Relaxed structures from a DFT study of interstitial C in Ta2O5 (C2/c)

They can include metastable forms and reference structures, such as a clean host or a free molecule. Learned potentials proposed many of the starting structures, and made any amorphous part.

A periodic cell (CO50Ta20, charge +2), relaxed in r2SCAN:
71
Lattice="6.4114 -7.3006 0.0282 -7.7548 -2.4335 5.341 -5.068 -7.3006 -5.3974" pbc="T T T"
Ta -0.757 -13.587 -4.025
Ta -3.577 -10.951 -4.009
Ta -3.765 -6.262 -3.766
O -5.481 -7.201 -3.75
O -1.781 -10.075 -3.378
O -1.819 -14.948 -3.31
O -4.28 -9.509 -2.833
O 2.172 -11.908 -2.741
O -0.714 -12.408 -2.605
O -7.186 -9.988 -2.564
O -0.803 -7.566 -2.515
O -3.233 -11.799 -2.074
O 3.145 -9.371 -1.971
O -3.348 -6.961 -1.947
Ta -4.229 -13.237 -1.376
O -6.071 -12.624 -1.423
Ta -1.385 -10.917 -1.429
Ta -7.871 -8.538 -1.411
Ta -1.399 -6.028 -1.427
O 0.362 -10.196 -1.303
Ta -4.341 -8.573 -1.25
O -6.118 -7.83 -1.25
O 0.375 -5.35 -1.31
Ta 2.14 -10.915 -1.189
Ta 2.159 -6.044 -1.208
O -2.596 -14.304 -0.692
O -8.847 -11.848 -0.706
O -2.467 -9.402 -0.693
O -2.423 -4.485 -0.672
O 4.049 -6.897 -0.622
O -5.204 -14.787 -0.258
O -4.981 -5.131 -0.151
O 1.44 -2.7 -0.178
O -4.988 -10.054 -0.147
O 1.504 -7.536 -0.091
O -7.461 -14.351 0.052
O -1.491 -11.957 0.084
O -1.458 -7.012 0.137
O -1.402 -2.096 0.122
O -7.881 -9.475 0.159
C -6.331 -14.835 0.361
O -10.415 -10.061 0.624
O -4.016 -12.552 0.656
O -3.981 -7.662 0.688
O 2.6 -5.168 0.685
O -3.933 -2.755 0.685
Ta -2.142 -8.502 1.226
Ta -8.62 -6.134 1.223
Ta -2.022 -3.554 1.191
Ta -8.541 -10.96 1.256
O -0.366 -9.259 1.309
O -6.822 -6.835 1.288
O -0.293 -4.361 1.335
O -6.772 -11.687 1.355
Ta 1.379 -8.565 1.444
Ta -5.078 -6.144 1.375
Ta -5.01 -10.977 1.454
O -3.09 -5.165 1.921
O -3.135 -10.074 1.993
O -9.585 -7.679 1.982
O 0.756 -7.025 2.546
O -5.617 -4.623 2.52
O -5.615 -9.456 2.563
O -2.1 -7.55 2.815
O -8.526 -5.132 2.774
O -4.643 -2.093 3.34
O -4.573 -6.926 3.351
Ta -2.787 -5.884 3.649
Ta -2.758 -10.898 3.863
O -0.994 -10.183 4.012
Ta -5.651 -3.628 4.08

A periodic cell (CO50Ta20, charge +4), relaxed in r2SCAN:
71
Lattice="6.4114 -7.3006 0.0282 -7.7548 -2.4335 5.341 -5.068 -7.3006 -5.3974" pbc="T T T"
Ta -0.839 -13.518 -4.041
Ta -3.572 -10.901 -4.008
O -5.38 -6.801 -4.032
Ta -3.515 -6.429 -3.797
O -1.763 -10.087 -3.366
O -1.799 -14.972 -3.339
O 1.792 -11.702 -3.206
O -4.255 -9.407 -2.908
O -7.191 -10.004 -2.596
O -0.849 -7.53 -2.586
O -0.807 -12.47 -2.521
O -3.299 -11.805 -2.05
O 3.141 -9.412 -2.005
O -3.366 -6.915 -1.969
O -6.077 -12.657 -1.395
Ta -1.409 -10.93 -1.42
Ta -7.871 -8.548 -1.43
O -6.105 -7.823 -1.359
Ta -1.365 -6.028 -1.415
Ta -4.242 -13.255 -1.298
O 0.357 -10.219 -1.331
O 0.379 -5.328 -1.325
Ta -4.359 -8.601 -1.237
Ta 2.174 -6.028 -1.237
Ta 2.13 -10.843 -1.102
O -2.619 -14.344 -0.662
O -8.845 -11.866 -0.719
O -2.471 -9.398 -0.693
O 4.048 -6.861 -0.652
O -2.456 -4.49 -0.73
O -4.955 -5.193 -0.285
O -5.008 -10.071 -0.198
O 1.457 -2.732 -0.22
O 1.506 -7.498 -0.077
O -5.318 -14.674 0.11
O -1.481 -11.941 0.123
O -7.861 -9.509 0.128
O -1.443 -6.999 0.149
O -1.44 -2.089 0.137
O -7.464 -14.074 0.417
O -10.366 -10.137 0.559
O -3.998 -2.775 0.6
O -3.969 -12.501 0.661
O -3.97 -7.675 0.655
O 2.629 -5.135 0.678
C -6.291 -14.204 0.901
Ta -8.451 -11.02 1.232
Ta -2.118 -8.502 1.221
O -6.807 -6.854 1.249
Ta -8.585 -6.094 1.229
Ta -1.996 -3.592 1.192
O -0.361 -9.262 1.285
Ta -5.063 -6.156 1.304
O -0.279 -4.358 1.329
O -6.699 -11.663 1.387
Ta -4.934 -10.925 1.462
Ta 1.352 -8.498 1.47
O -3.071 -5.192 1.944
O -3.118 -10.073 1.998
O -9.686 -7.644 1.983
O -5.616 -4.618 2.394
O -5.613 -9.432 2.538
O 0.72 -7.063 2.613
O -8.526 -5.142 2.8
O -2.108 -7.604 2.86
O -4.592 -6.918 3.312
O -4.62 -2.127 3.308
Ta -2.773 -5.953 3.667
Ta -2.718 -10.873 3.897
O -0.95 -10.227 3.997
Ta -5.608 -3.706 3.983

A periodic cell (CO50Ta20), relaxed in r2SCAN:
71
Lattice="6.4114 -7.3006 0.0282 -7.7548 -2.4335 5.341 -5.068 -7.3006 -5.3974" pbc="T T T"
Ta -0.787 -13.383 -4.075
Ta -3.594 -10.883 -3.982
O -5.532 -6.872 -3.828
Ta -3.676 -6.239 -3.832
O -1.838 -14.914 -3.36
O -1.773 -10.018 -3.397
O -4.295 -9.376 -2.864
O 2.099 -11.903 -2.825
O -7.212 -9.953 -2.567
O -0.793 -12.369 -2.527
O -0.754 -7.55 -2.517
O -3.22 -11.648 -2.03
O 3.117 -9.381 -1.996
O -3.265 -6.945 -1.937
Ta -7.867 -8.448 -1.455
Ta -4.297 -13.146 -1.435
O -6.115 -12.627 -1.354
Ta -1.392 -10.878 -1.385
Ta -1.408 -6.035 -1.403
Ta 2.125 -10.944 -1.252
O 0.383 -10.167 -1.326
O -6.091 -7.773 -1.298
O 0.354 -5.322 -1.296
Ta -4.318 -8.501 -1.244
Ta 2.12 -6.05 -1.224
O -2.504 -14.194 -0.743
O -8.869 -11.781 -0.732
O -2.459 -9.346 -0.673
O -2.446 -4.498 -0.669
O 3.958 -6.934 -0.645
O -5.701 -15.584 -0.384
O -4.985 -10.007 -0.178
O -4.967 -5.136 -0.174
O 1.45 -2.684 -0.175
C -4.839 -14.716 -0.1
O 1.438 -7.556 -0.13
O -7.907 -14.295 0.136
O -1.434 -11.869 0.147
O -7.893 -9.407 0.121
O -1.455 -2.161 0.146
O -1.44 -6.999 0.18
O -3.949 -12.446 0.638
O -10.366 -10.08 0.653
O -3.971 -7.639 0.695
O 2.417 -5.176 0.714
O -3.962 -2.763 0.682
Ta -8.505 -10.927 1.24
Ta -8.598 -6.117 1.215
O -6.741 -11.653 1.312
Ta -2.118 -8.507 1.267
O -6.783 -6.774 1.3
Ta -2.106 -3.66 1.282
Ta -4.971 -10.941 1.422
O -0.346 -9.226 1.358
Ta 1.434 -8.534 1.431
Ta -5.009 -6.102 1.398
O -0.311 -4.32 1.428
O -3.151 -10.051 2
O -9.511 -7.656 2.037
O -3.129 -5.192 1.993
O -5.65 -9.437 2.537
O 0.733 -6.981 2.532
O -5.617 -4.577 2.494
O -2.141 -7.542 2.836
O -8.588 -5.145 2.769
O -4.645 -6.925 3.359
O -4.66 -2.039 3.365
Ta -2.818 -10.943 3.938
O -1.023 -10.356 3.942
Ta -2.829 -6.054 3.948
Ta -5.626 -3.621 4.061

A periodic cell (CO50Ta20, charge -2), relaxed in r2SCAN:
71
Lattice="6.4114 -7.3006 0.0282 -7.7548 -2.4335 5.341 -5.068 -7.3006 -5.3974" pbc="T T T"
Ta -0.747 -13.408 -4.121
Ta -3.607 -10.966 -3.939
C -5.205 -7.098 -3.937
Ta -3.633 -6.091 -3.888
O -6.268 -7.82 -3.784
O -1.766 -10.052 -3.391
O -2.065 -14.835 -3.285
O 2.136 -11.841 -2.782
O -4.279 -9.499 -2.803
O -7.196 -9.97 -2.624
O -0.686 -7.523 -2.568
O -0.741 -12.449 -2.531
O -3.253 -11.84 -2.035
O 3.124 -9.345 -2.017
O -3.128 -6.934 -1.966
Ta -1.449 -10.929 -1.464
Ta -7.826 -8.441 -1.532
O -6.09 -12.583 -1.375
O 0.326 -10.181 -1.362
Ta -1.378 -6.017 -1.435
Ta -4.357 -13.411 -1.264
Ta -4.28 -8.396 -1.319
O 0.4 -5.304 -1.32
Ta 2.103 -10.869 -1.246
O -6.067 -7.745 -1.241
Ta 2.151 -6.059 -1.25
O -2.454 -14.237 -0.692
O -8.863 -11.828 -0.735
O -2.435 -9.355 -0.712
O 3.965 -6.956 -0.674
O -2.464 -4.536 -0.697
O -4.988 -14.817 -0.169
O -4.926 -9.936 -0.182
O 1.432 -7.556 -0.149
O -4.974 -5.081 -0.147
O 1.435 -2.67 -0.098
O -7.824 -9.45 0.035
O -1.437 -2.29 -0.017
O -7.796 -14.33 0.098
O -1.417 -11.866 0.118
O -1.38 -7.002 0.139
O -10.259 -10.07 0.61
O -3.933 -7.593 0.647
O -3.938 -12.474 0.662
O 2.494 -5.179 0.674
O -3.948 -2.737 0.671
Ta -8.511 -10.906 1.194
Ta -2.101 -8.504 1.217
Ta -8.509 -6.098 1.179
Ta -2.105 -3.674 1.226
O -6.721 -11.641 1.259
O -0.365 -9.26 1.346
O -6.727 -6.778 1.315
O -0.327 -4.363 1.349
Ta -4.962 -10.93 1.355
Ta 1.413 -8.498 1.447
Ta -4.962 -6.057 1.414
O -3.125 -10.046 1.968
O -9.434 -7.611 1.988
O -3.115 -5.197 1.97
O -5.624 -9.437 2.509
O 0.597 -7.031 2.546
O -5.619 -4.593 2.564
O -8.499 -5.092 2.73
O -2.124 -7.543 2.795
O -4.606 -6.945 3.344
O -4.645 -2.082 3.352
Ta -2.779 -10.934 3.871
Ta -2.767 -6.059 3.95
O -1.013 -10.22 4.006
Ta -5.641 -3.59 4.137

A periodic cell (CO50Ta20, charge -1, atomic moments summing to 0.7 μB), relaxed in r2SCAN:
71
Lattice="6.4114 -7.3006 0.0282 -7.7548 -2.4335 5.341 -5.068 -7.3006 -5.3974" pbc="T T T"
Ta -0.8 -13.396 -4.132
C -5.208 -6.956 -4.064
Ta -3.623 -10.947 -3.951
Ta -3.534 -5.991 -3.954
O -6.141 -7.783 -3.884
O -1.765 -10.064 -3.388
O -2.008 -14.871 -3.287
O 2.165 -11.837 -2.8
O -4.265 -9.468 -2.808
O -7.19 -9.95 -2.624
O -0.737 -12.457 -2.538
O -0.726 -7.554 -2.547
O -3.249 -11.819 -2.032
O 3.122 -9.359 -2.01
O -3.205 -6.936 -1.975
Ta -1.427 -10.921 -1.461
Ta -7.842 -8.46 -1.485
O -6.089 -12.583 -1.377
O 0.343 -10.195 -1.362
Ta -1.41 -6.058 -1.414
Ta -4.337 -13.349 -1.306
Ta -4.271 -8.446 -1.267
O -6.056 -7.769 -1.306
Ta 2.125 -6.057 -1.264
O 0.364 -5.329 -1.316
Ta 2.117 -10.891 -1.229
O -2.454 -14.23 -0.691
O -8.871 -11.81 -0.734
O -2.429 -9.372 -0.694
O 3.944 -6.954 -0.68
O -2.47 -4.55 -0.688
O -4.964 -14.814 -0.217
O -4.936 -9.97 -0.169
O -4.977 -5.103 -0.155
O 1.435 -7.56 -0.144
O 1.432 -2.663 -0.107
O -1.454 -2.301 -0.012
O -7.843 -14.306 0.1
O -1.41 -11.87 0.116
O -7.815 -9.448 0.074
O -1.396 -7.022 0.161
O -10.266 -10.05 0.612
O -3.942 -12.488 0.665
O -3.936 -7.615 0.67
O 2.47 -5.177 0.678
O -3.952 -2.75 0.669
Ta -8.523 -10.93 1.209
Ta -8.493 -6.081 1.181
Ta -2.108 -3.672 1.24
O -6.737 -11.66 1.272
Ta -2.095 -8.523 1.255
O -6.724 -6.79 1.31
Ta -4.974 -10.959 1.381
O -0.35 -9.259 1.375
Ta 1.43 -8.497 1.447
Ta -4.96 -6.067 1.417
O -0.327 -4.362 1.363
O -3.134 -10.058 1.981
O -9.425 -7.62 1.992
O -3.123 -5.198 1.978
O -5.645 -9.45 2.507
O 0.636 -7.004 2.529
O -5.63 -4.588 2.552
O -8.495 -5.083 2.733
O -2.121 -7.55 2.82
O -4.619 -6.944 3.347
O -4.639 -2.073 3.365
Ta -2.785 -10.932 3.886
Ta -2.778 -6.052 3.949
O -1.02 -10.214 4.054
Ta -5.638 -3.591 4.12

A periodic cell (CO50Ta20, charge +1, atomic moments summing to 0.7 μB), relaxed in r2SCAN:
71
Lattice="6.4114 -7.3006 0.0282 -7.7548 -2.4335 5.341 -5.068 -7.3006 -5.3974" pbc="T T T"
Ta -0.693 -13.589 -4.035
Ta -3.579 -10.97 -4.002
Ta -3.768 -6.213 -3.81
O -5.486 -7.185 -3.605
O -1.79 -10.066 -3.381
O -1.791 -14.942 -3.323
O -4.291 -9.521 -2.828
O 2.146 -11.923 -2.696
O -0.722 -12.39 -2.621
O -7.182 -9.981 -2.562
O -0.791 -7.556 -2.527
O -3.233 -11.794 -2.06
O 3.142 -9.369 -1.972
O -3.319 -6.971 -1.942
O -6.072 -12.6 -1.463
Ta -4.265 -13.251 -1.375
Ta -1.398 -10.925 -1.436
Ta -7.873 -8.522 -1.41
Ta -1.432 -6.037 -1.426
O 0.347 -10.188 -1.304
Ta -4.338 -8.545 -1.272
O 0.362 -5.363 -1.318
Ta 2.124 -10.907 -1.179
O -6.124 -7.831 -1.198
Ta 2.14 -6.052 -1.201
O -2.569 -14.291 -0.704
O -8.861 -11.844 -0.708
O -2.47 -9.402 -0.699
O -2.425 -4.487 -0.665
O 4.059 -6.903 -0.613
O -5.152 -14.8 -0.354
O 1.434 -2.699 -0.164
O -4.976 -10.038 -0.145
O 1.515 -7.556 -0.112
O -4.991 -5.12 -0.124
O -7.43 -14.343 0.016
O -1.484 -11.953 0.09
O -1.449 -7.02 0.13
O -1.409 -2.113 0.131
O -7.886 -9.473 0.152
C -6.298 -14.905 0.289
O -10.405 -10.066 0.613
O -4.013 -12.539 0.652
O -3.974 -7.657 0.69
O 2.587 -5.17 0.678
O -3.929 -2.752 0.696
Ta -2.145 -8.518 1.224
Ta -8.619 -6.13 1.213
Ta -2.043 -3.581 1.217
O -6.774 -11.681 1.34
Ta -8.55 -10.956 1.253
O -0.358 -9.254 1.312
O -6.82 -6.825 1.312
O -0.3 -4.365 1.329
Ta -5.008 -10.973 1.442
Ta -5.065 -6.141 1.394
Ta 1.385 -8.552 1.455
O -3.103 -5.171 1.943
O -3.131 -10.078 1.994
O -9.604 -7.672 1.963
O 0.786 -6.992 2.493
O -5.624 -4.623 2.538
O -5.608 -9.453 2.56
O -2.098 -7.545 2.789
O -8.534 -5.14 2.773
O -4.646 -2.085 3.336
O -4.581 -6.933 3.36
Ta -2.797 -5.916 3.707
Ta -2.775 -10.919 3.88
O -1.008 -10.198 4.013
Ta -5.66 -3.621 4.096

A periodic cell (CO50Ta20, charge +3, atomic moments summing to 0.7 μB), relaxed in r2SCAN:
71
Lattice="6.4114 -7.3006 0.0282 -7.7548 -2.4335 5.341 -5.068 -7.3006 -5.3974" pbc="T T T"
Ta -0.838 -13.499 -4.048
Ta -3.602 -10.911 -3.995
O -5.39 -6.802 -4.027
Ta -3.54 -6.39 -3.802
O -1.791 -14.974 -3.355
O -1.768 -10.085 -3.364
O 1.82 -11.668 -3.201
O -4.261 -9.418 -2.887
O -7.202 -10.001 -2.605
O -0.834 -7.53 -2.578
O -0.803 -12.465 -2.524
O -3.295 -11.808 -2.04
O 3.169 -9.384 -2.004
O -3.35 -6.925 -1.973
O -6.075 -12.657 -1.413
Ta -1.419 -10.925 -1.42
Ta -7.872 -8.542 -1.435
O -6.107 -7.822 -1.356
Ta -1.367 -6.032 -1.413
Ta -4.254 -13.285 -1.32
O 0.346 -10.22 -1.334
O 0.377 -5.323 -1.321
Ta 2.113 -10.905 -1.213
Ta -4.353 -8.59 -1.225
Ta 2.164 -6.039 -1.24
O -2.602 -14.341 -0.669
O -8.857 -11.861 -0.712
O -2.466 -9.394 -0.687
O 4.036 -6.866 -0.652
O -2.454 -4.501 -0.738
O -4.995 -10.061 -0.187
O -4.959 -5.181 -0.245
O 1.447 -2.716 -0.193
O 1.497 -7.508 -0.092
O -5.262 -14.662 0.097
O -1.466 -11.942 0.121
O -7.871 -9.506 0.121
O -1.432 -2.104 0.136
O -1.438 -6.999 0.155
O -7.442 -14.094 0.388
O -10.378 -10.128 0.584
O -3.983 -2.787 0.578
O -3.957 -12.491 0.656
O -3.959 -7.671 0.66
O 2.615 -5.133 0.681
C -6.248 -14.151 0.878
Ta -8.467 -11.019 1.232
Ta -2.113 -8.503 1.235
Ta -8.577 -6.091 1.224
Ta -2.05 -3.604 1.189
O -0.353 -9.264 1.285
O -6.802 -6.852 1.26
Ta -5.051 -6.15 1.326
O -0.305 -4.353 1.325
O -6.711 -11.655 1.376
Ta 1.389 -8.552 1.431
Ta -4.933 -10.942 1.465
O -3.119 -10.063 1.994
O -9.678 -7.639 1.986
O -3.085 -5.202 1.972
O -5.633 -4.629 2.434
O -5.62 -9.431 2.532
O 0.751 -7.074 2.59
O -8.516 -5.138 2.793
O -2.099 -7.603 2.867
O -4.589 -6.929 3.334
O -4.626 -2.126 3.308
Ta -2.783 -5.97 3.719
Ta -2.745 -10.89 3.905
O -0.967 -10.219 3.992
Ta -5.632 -3.684 4.002

A periodic cell (CO50Ta20, charge +4), relaxed in r2SCAN:
71
Lattice="6.4114 -7.3006 0.0282 -7.7548 -2.4335 5.341 -5.068 -7.3006 -5.3974" pbc="T T T"
Ta -0.797 -13.385 -4.107
Ta -3.702 -10.988 -3.973
O -5.428 -6.782 -4.033
Ta -3.636 -6.145 -3.944
O -1.826 -10.059 -3.396
O -1.823 -14.924 -3.334
O -4.32 -9.467 -2.856
O 2.148 -11.9 -2.794
O -0.704 -12.342 -2.558
O -7.22 -9.967 -2.464
O -0.458 -7.908 -2.151
O -3.299 -11.811 -1.997
O 3.079 -9.364 -1.995
O -3.158 -7 -2.048
Ta -1.62 -11.018 -1.453
Ta -7.796 -8.434 -1.364
Ta -1.489 -5.965 -1.366
O -6.085 -12.64 -1.335
O 0.321 -9.833 -1.342
Ta -4.295 -8.501 -1.287
C 0.315 -8.505 -1.334
O -6.055 -7.723 -1.326
Ta 2.16 -5.944 -1.316
O 0.319 -5.396 -1.34
Ta -4.347 -13.431 -1.231
Ta 2.197 -10.952 -1.236
O -2.48 -14.231 -0.682
O -8.865 -11.815 -0.713
O -2.457 -9.368 -0.685
O -2.491 -4.462 -0.67
O 3.785 -6.995 -0.625
O 1.067 -7.895 -0.51
O -4.98 -14.915 -0.169
O -4.968 -9.991 -0.199
O -5.099 -5.013 -0.201
O 1.398 -2.75 -0.173
O -7.952 -14.353 0.058
O -1.469 -11.867 0.147
O -7.894 -9.406 0.217
O -1.491 -6.984 0.163
O -1.484 -2.135 0.177
O -3.974 -12.515 0.667
O -10.379 -10.113 0.652
O -3.974 -7.587 0.651
O 2.353 -5.286 0.7
O -3.973 -2.724 0.693
Ta -8.558 -11.088 1.022
Ta -2.154 -8.541 1.24
O -6.779 -11.652 1.31
O -6.771 -6.761 1.308
Ta -8.557 -6.095 1.257
Ta -4.976 -10.933 1.377
O -0.342 -9.194 1.359
Ta -5.012 -6.043 1.351
O -0.398 -4.359 1.36
Ta -2.147 -3.584 1.352
Ta 1.435 -8.612 1.675
O -3.159 -10.066 1.99
O -9.499 -7.715 1.994
O -3.165 -5.172 1.994
O -5.639 -9.433 2.505
O 0.756 -6.966 2.497
O -5.674 -4.566 2.52
O -2.123 -7.583 2.833
O -8.59 -5.138 2.83
O -4.669 -6.902 3.299
O -4.696 -2.079 3.373
Ta -2.74 -6.098 3.87
Ta -2.853 -10.937 3.958
O -1.084 -10.191 4.036
Ta -5.785 -3.67 4.111

A periodic cell (CO50Ta20, charge -2), relaxed in r2SCAN:
71
Lattice="6.4114 -7.3006 0.0282 -7.7548 -2.4335 5.341 -5.068 -7.3006 -5.3974" pbc="T T T"
C 0.996 -14.343 -4.878
Ta -0.728 -13.415 -4.198
Ta -3.622 -10.976 -3.962
Ta -3.778 -6.217 -3.978
O -1.805 -14.943 -3.389
O -1.79 -10.059 -3.389
O -5.537 -7.209 -3.438
O 2.062 -11.937 -2.84
O -4.301 -9.521 -2.8
O -0.731 -12.405 -2.576
O -7.165 -9.976 -2.583
O -0.762 -7.556 -2.556
O -3.265 -11.832 -2.026
O 3.121 -9.362 -1.958
O -3.282 -6.98 -2.011
Ta -1.423 -11.003 -1.454
Ta -1.482 -6.055 -1.466
O -6.061 -12.615 -1.381
O 0.343 -10.234 -1.357
Ta -7.846 -8.458 -1.447
Ta 2.127 -10.913 -1.294
Ta -4.295 -8.527 -1.254
Ta 2.06 -6.001 -1.277
O 0.281 -5.308 -1.339
Ta -4.3 -13.402 -1.231
O -6.08 -7.836 -1.133
O -2.425 -14.232 -0.692
O -8.829 -11.803 -0.736
O -2.453 -9.392 -0.685
O 3.809 -6.91 -0.718
O -2.485 -4.521 -0.71
O -4.967 -5.128 -0.178
O -4.943 -14.813 -0.148
O -4.921 -10.029 -0.118
O 1.402 -7.523 -0.143
O 1.432 -2.655 -0.121
O -7.887 -14.247 0.104
O -7.874 -9.473 0.099
O -1.467 -7.01 0.122
O -1.448 -2.21 0.128
O -1.443 -11.893 0.155
O -10.348 -10.084 0.639
O -3.937 -12.49 0.705
O -3.936 -7.65 0.678
O 2.447 -5.193 0.677
O -3.961 -2.77 0.664
Ta -8.505 -10.969 1.221
Ta -2.088 -8.545 1.231
Ta -2.115 -3.65 1.249
O -6.722 -11.658 1.346
O -0.313 -9.206 1.264
Ta -8.559 -6.048 1.334
O -0.333 -4.364 1.329
Ta 1.468 -8.494 1.416
O -6.759 -6.759 1.376
Ta -4.976 -6.103 1.377
Ta -4.937 -10.948 1.486
O -9.542 -7.622 1.97
O -3.101 -5.219 1.966
O -3.127 -10.033 2.057
O -5.695 -9.421 2.504
O -5.539 -4.617 2.516
O 0.765 -7.034 2.566
O -2.086 -7.565 2.815
O -8.541 -5.065 2.865
O -4.62 -6.948 3.342
O -4.596 -2.074 3.346
O -0.85 -10.216 3.641
Ta -2.748 -6.05 3.906
Ta -2.638 -10.727 4.109
Ta -5.579 -3.623 4.072

A periodic cell (CO50Ta20, charge +3, atomic moments summing to 0.8 μB), relaxed in r2SCAN:
71
Lattice="6.4114 -7.3006 0.0282 -7.7548 -2.4335 5.341 -5.068 -7.3006 -5.3974" pbc="T T T"
Ta -0.791 -13.402 -4.107
Ta -3.694 -10.974 -3.979
O -5.419 -6.787 -4.028
Ta -3.63 -6.139 -3.942
O -1.823 -10.057 -3.394
O -1.803 -14.923 -3.334
O -4.324 -9.462 -2.857
O 2.139 -11.893 -2.802
O -0.713 -12.351 -2.555
O -7.204 -9.971 -2.478
O -0.468 -7.891 -2.149
O -3.301 -11.811 -2.002
O 3.078 -9.354 -1.996
O -3.161 -6.997 -2.045
Ta -1.609 -11.018 -1.463
Ta -7.813 -8.439 -1.386
Ta -1.489 -5.968 -1.37
O -6.085 -12.639 -1.333
O 0.302 -9.83 -1.343
Ta -4.298 -8.504 -1.28
C 0.292 -8.501 -1.321
O -6.057 -7.734 -1.326
Ta 2.155 -5.945 -1.304
O 0.318 -5.383 -1.329
Ta -4.346 -13.423 -1.236
Ta 2.191 -10.955 -1.235
O -2.476 -14.229 -0.682
O -8.856 -11.817 -0.714
O -2.453 -9.365 -0.689
O -2.489 -4.454 -0.686
O 3.786 -6.992 -0.626
O 1.047 -7.899 -0.494
O -4.976 -14.91 -0.164
O -4.964 -9.997 -0.194
O -5.091 -5.031 -0.205
O 1.413 -2.726 -0.168
O -7.949 -14.359 0.06
O -1.471 -11.864 0.147
O -7.887 -9.413 0.208
O -1.495 -6.976 0.168
O -1.485 -2.133 0.171
O -3.978 -12.519 0.671
O -10.374 -10.11 0.655
O -3.987 -7.595 0.66
O 2.352 -5.278 0.7
O -3.974 -2.738 0.688
Ta -8.549 -11.083 1.014
Ta -2.152 -8.539 1.224
O -6.778 -11.659 1.321
O -6.775 -6.765 1.305
Ta -8.56 -6.089 1.251
Ta -2.144 -3.59 1.339
Ta -4.972 -10.931 1.393
O -0.367 -9.211 1.363
Ta -5.015 -6.048 1.355
O -0.39 -4.356 1.355
Ta 1.421 -8.626 1.662
O -3.173 -10.076 1.995
O -9.499 -7.71 1.989
O -3.164 -5.173 1.992
O -5.655 -9.429 2.511
O 0.756 -6.979 2.508
O -5.67 -4.57 2.521
O -2.118 -7.58 2.834
O -8.584 -5.145 2.833
O -4.675 -6.905 3.309
O -4.652 -2.079 3.411
Ta -2.853 -10.936 3.946
Ta -2.739 -6.112 3.868
O -1.086 -10.181 4.031
Ta -5.776 -3.638 4.095
